Relaxed crystal structures

NaPbSb (P63mc), relaxed in r2SCAN:
{"group": "P6_3mc", "cell": {"a": 4.587, "c": 10.718}, "sites": [["Na", "2b", "1/3", "2/3", 0], ["Pb", "2a", 0, 0, 0.1995], ["Sb", "2b", "1/3", "2/3", 0.3365]]}

KZnSb (P63/mmc), relaxed in r2SCAN:
{"group": "P6_3/mmc", "cell": {"a": 4.524, "c": 10.553}, "sites": [["K", "2a", 0, 0, 0], ["Zn", "2d", "1/3", "2/3", 0.75], ["Sb", "2c", "1/3", "2/3", 0.25]]}

KZnSb (P-6m2), relaxed in r2SCAN:
{"group": "P-6m2", "cell": {"a": 4.51, "c": 5.366}, "sites": [["K", "1a", 0, 0, 0], ["Zn", "1d", "1/3", "2/3", 0.5], ["Sb", "1f", "2/3", "1/3", 0.5]]}
